Relaxed crystal structures

NaScCu2P2 (P-3m1), relaxed in r2SCAN:
{"group": "P-3m1", "cell": {"a": 3.897, "c": 7.685}, "sites": [["Na", "1a", 0, 0, 0], ["Sc", "1b", 0, 0, 0.5], ["Cu", "2d", "1/3", "2/3", 0.2728], ["P", "2d", "1/3", "2/3", 0.7168]]}

NaNb2CS2 (P-3m1), relaxed in r2SCAN:
{"group": "P-3m1", "cell": {"a": 3.39, "c": 9.414}, "sites": [["Na", "1a", 0, 0, 0], ["C", "1b", 0, 0, 0.5], ["S", "2d", "1/3", "2/3", 0.2082], ["Nb", "2d", "1/3", "2/3", 0.6171]]}

NaSc2CF2 (P-3m1), relaxed in r2SCAN:
{"group": "P-3m1", "cell": {"a": 3.294, "c": 8.246}, "sites": [["Na", "1a", 0, 0, 0], ["C", "1b", 0, 0, 0.5], ["F", "2d", "1/3", "2/3", 0.1646], ["Sc", "2d", "1/3", "2/3", 0.6427]]}

NaSc2BF2 (P-3m1), relaxed in r2SCAN:
{"group": "P-3m1", "cell": {"a": 3.429, "c": 8.206}, "sites": [["Na", "1a", 0, 0, 0], ["B", "1b", 0, 0, 0.5], ["F", "2d", "1/3", "2/3", 0.1534], ["Sc", "2d", "1/3", "2/3", 0.6504]]}

NaZr2CO2 (P-3m1), relaxed in r2SCAN:
{"group": "P-3m1", "cell": {"a": 3.253, "c": 8.234}, "sites": [["Na", "1a", 0, 0, 0], ["C", "1b", 0, 0, 0.5], ["O", "2d", "1/3", "2/3", 0.1891], ["Zr", "2d", "1/3", "2/3", 0.6603]]}

NaHf2CO2 (P-3m1), relaxed in r2SCAN:
{"group": "P-3m1", "cell": {"a": 3.214, "c": 8.187}, "sites": [["Na", "1a", 0, 0, 0], ["C", "1b", 0, 0, 0.5], ["O", "2d", "1/3", "2/3", 0.1907], ["Hf", "2d", "1/3", "2/3", 0.6578]]}

NaZr2CO2 (P-3m1), relaxed in PBEsol:
{"group": "P-3m1", "cell": {"a": 3.231, "c": 8.223}, "sites": [["Na", "1a", 0, 0, 0], ["C", "1b", 0, 0, 0.5], ["O", "2d", "1/3", "2/3", 0.1903], ["Zr", "2d", "1/3", "2/3", 0.6597]]}
